Relaxed surfaces of STe7 (P3221)

Miller indices refer to the conventional cell with roughly a = 8.9 Å, c = 11.5 Å. A slab's termination, or an adsorbate's site, needn't be the most stable one. Unless it was free, the lattice is the bulk crystal's, which may come from another functional.

A (10-10) slab (6 S and 42 Te atoms), relaxed in r2SCAN+rVV10 with the first 24 atoms held:
48
Lattice="8.984 0 0 0 11.5095 0 0 0 28.1008" pbc="T T F"
Te 6.113 5.755 11.026
Te 1.68 5.87 11.136
Te 1.641 11.488 11.087
S 6.328 0 11.398
Te 7.925 3.815 12.095
Te 3.433 3.858 12.122
Te 3.371 9.477 12.113
Te 7.863 9.706 12.104
S 1.836 7.673 12.819
Te 6.172 1.804 13.08
Te 6.133 7.695 13.129
Te 1.621 1.918 13.19
Te 8.356 5.755 14.91
Te 3.91 0.022 14.964
Te 8.423 0 15.027
Te 3.934 5.64 15.022
Te 1.121 3.837 15.998
S 5.312 3.837 15.998
Te 1.256 9.591 15.998
Te 5.742 9.591 15.998
Te 3.934 2.033 16.974
Te 3.91 7.651 17.033
Te 8.423 7.673 16.969
Te 8.356 1.918 17.086
Te 3.985 0.08 7.233
Te 8.57 0.155 7.176
Te 3.905 5.768 7.195
Te 8.614 5.631 7.356
Te 1.291 9.643 8.13
Te 5.643 3.843 8.182
Te 5.741 9.656 8.177
S 0.901 3.857 8.438
Te 3.942 7.716 9.175
Te 8.431 7.713 9.215
Te 3.911 1.926 9.304
Te 8.416 2.025 9.25
Te 1.633 5.718 18.841
Te 6.138 11.488 18.836
Te 6.174 5.825 18.896
S 1.877 11.458 19.069
Te 7.823 9.449 19.885
Te 3.409 9.684 19.89
Te 3.423 3.767 19.962
Te 7.936 3.87 19.978
S 6.275 7.673 20.523
Te 1.769 1.679 20.789
Te 6.227 1.854 20.927
Te 1.781 7.647 20.882

A (0001) slab (6 S and 42 Te atoms), relaxed in r2SCAN+rVV10 with the first 24 atoms held:
48
Lattice="8.984 0 0 0 15.5607 0 0 0 25.7695" pbc="T T F"
Te 6.172 2.918 10.852
Te 1.68 10.699 10.852
Te 1.621 2.808 10.967
Te 3.864 6.692 10.967
Te 6.113 10.588 10.967
Te 8.356 14.473 10.967
Te 8.426 6.804 11.081
Te 3.934 14.585 11.081
Te 1.121 0 12.885
S 5.312 0 12.885
Te 3.433 3.877 12.907
Te 7.925 3.904 12.863
S 0.82 7.78 12.885
Te 5.613 7.78 12.885
Te 3.433 11.684 12.863
Te 7.925 11.657 12.907
Te 3.934 0.976 14.688
Te 8.426 8.757 14.688
Te 8.356 1.088 14.803
Te 6.113 4.973 14.803
Te 3.864 8.868 14.803
Te 1.621 12.753 14.803
Te 1.68 4.862 14.918
Te 6.172 12.642 14.918
Te 5.327 15.483 6.935
Te 3.777 11.62 7.472
Te 1.725 0.215 7.556
Te 8.429 4.189 7.681
Te 5.956 13.114 8.152
Te 1.905 4.741 8.834
Te 8.572 0.962 9.064
Te 3.906 1.206 9.058
Te 4.237 8.801 9.102
S 2.045 12.32 9.132
S 6.632 4.733 9.203
Te 8.063 9.124 9.547
Te 3.571 14.217 16.223
S 2.14 3.047 16.567
S 6.537 11.021 16.638
Te 8.398 6.574 16.712
Te 4.08 6.818 16.706
Te 8.729 14.54 16.667
Te 6.397 3.039 16.936
Te 1.464 10.227 17.618
Te 3.937 3.591 18.089
Te 6.217 7.565 18.214
Te 8.269 11.721 18.297
Te 0.835 7.858 18.835

A (11-20) slab (9 S and 63 Te atoms), relaxed in r2SCAN+rVV10 with the first 30 atoms held:
72
Lattice="11.5095 0 0 0 15.5607 0 0 0 27.3711" pbc="T T F"
Te 1.918 0 11.251
Te 1.918 7.78 11.257
Te 3.815 2.869 11.642
Te 5.755 4.973 11.622
Te 9.591 10.588 11.622
Te 0.022 12.692 11.642
Te 9.706 2.918 11.681
Te 5.64 12.642 11.681
S 0 4.601 11.837
S 3.837 10.96 11.837
Te 1.804 3.895 13.372
Te 7.695 3.904 13.434
Te 2.033 11.666 13.372
Te 7.651 11.657 13.434
Te 0 0.971 13.932
Te 5.755 1.088 13.865
Te 3.858 6.746 13.911
Te 9.477 6.804 13.934
Te 5.87 8.757 13.934
Te 11.488 8.815 13.911
Te 9.591 14.473 13.865
Te 3.837 14.59 13.932
S 7.673 7.78 15.313
Te 7.673 0 15.614
Te 1.918 0 15.749
Te 1.918 7.78 15.743
Te 9.591 2.808 16.114
Te 0.022 4.911 16.134
Te 3.815 10.649 16.134
Te 5.755 12.753 16.114
Te 9.571 2.933 7.201
Te 0.08 4.785 7.177
Te 3.756 10.776 7.177
Te 5.775 12.627 7.201
Te 5.571 4.629 7.289
Te 9.775 10.932 7.289
S 3.803 3.016 7.628
S 0.033 12.544 7.628
Te 1.976 3.859 9.073
Te 7.665 3.921 9.059
Te 7.681 11.64 9.059
Te 1.86 11.702 9.073
Te 9.62 6.75 9.338
Te 5.726 8.811 9.338
Te 5.906 0.936 9.436
Te 11.506 0.984 9.4
Te 3.777 6.798 9.405
Te 0.06 8.763 9.405
Te 3.84 14.576 9.4
Te 9.44 14.625 9.436
S 7.673 0 10.882
Te 7.673 7.78 11.075
Te 5.678 4.912 16.1
Te 9.668 10.648 16.1
S 3.857 3.209 16.164
S 11.49 12.352 16.164
Te 2.089 3.852 17.721
Te 1.748 11.709 17.721
Te 7.627 3.873 17.842
Te 7.719 11.688 17.842
Te 5.845 0.927 18.36
Te 11.492 1.086 18.433
Te 9.558 6.725 18.357
Te 3.865 6.785 18.409
Te 5.788 8.836 18.357
Te 11.481 8.776 18.409
Te 3.854 14.474 18.433
Te 9.501 14.634 18.36
S 7.673 0 19.684
Te 1.918 0 20.113
Te 1.918 7.78 20.106
Te 7.673 7.78 20.061

A (02-21) slab (9 S and 63 Te atoms), relaxed in r2SCAN+rVV10 with the first 30 atoms held:
72
Lattice="8.984 0 0 -4.492 24.2984 0 0 0 25.3161" pbc="T T F"
Te 6.113 14.313 10.612
Te 3.371 10.439 10.774
Te -3.236 22.481 10.815
Te 1.25 22.481 10.815
Te -1.121 10.225 10.856
Te 1.621 6.351 11.018
Te 3.864 18.498 11.013
Te 6.172 6.495 11.086
Te -0.558 18.425 11.156
S 6.328 8.742 12.103
Te 3.931 20.975 12.349
Te 1.641 8.862 12.39
Te -0.582 20.974 12.417
Te 3.433 4.855 12.652
Te 7.925 4.905 12.664
S 0.82 17.029 12.658
Te 5.613 17.029 12.658
Te 6.133 0.898 12.926
Te -0.582 13.084 12.899
Te 3.931 13.084 12.967
S 1.836 1.018 13.213
Te 1.68 3.265 14.23
Te -0.558 15.633 14.16
Te 6.113 3.409 14.298
Te 3.864 15.56 14.303
Te 1.25 11.578 14.501
Te 5.748 11.578 14.501
Te 3.371 23.619 14.542
Te -1.121 23.834 14.46
Te -2.871 19.746 14.704
Te -0.335 5.174 7.246
Te 6.343 8.512 7.195
Te 1.908 17.225 7.206
Te -0.481 20.577 7.343
Te 4.111 4.92 7.602
Te -2.716 17.426 7.563
Te 1.871 19.757 8.435
Te -0.351 7.71 8.458
Te 4.146 7.509 8.575
S -2.275 19.564 8.64
Te -1.029 15.707 8.922
Te 3.483 15.669 8.915
Te 1.164 3.6 8.951
S 5.395 3.61 9.199
Te 6.229 11.844 9.243
Te -0.469 24.034 9.199
Te 3.99 24.004 9.268
S 1.798 11.909 9.592
Te 1.699 14.17 10.538
Te 8.392 2.138 10.602
Te 3.894 2.175 10.552
Te -0.622 7.569 14.747
Te 3.947 7.651 14.709
Te 1.688 19.899 14.783
S 1.795 22.163 15.731
S 0.869 6.115 16.103
Te -0.464 10.012 16.113
Te 3.992 10.067 16.051
Te -2.739 22.202 16.07
Te 5.695 6.203 16.364
Te -1.031 18.347 16.395
Te 3.471 18.399 16.405
S -2.274 14.487 16.671
Te 4.21 2.21 16.812
Te -0.319 2.156 16.851
Te 1.87 14.307 16.885
Te -2.72 16.625 17.748
Te -0.267 4.8 17.792
Te 3.868 4.729 17.853
Te -0.48 13.478 17.971
Te 1.902 16.84 18.112
Te 6.431 1.336 18.203
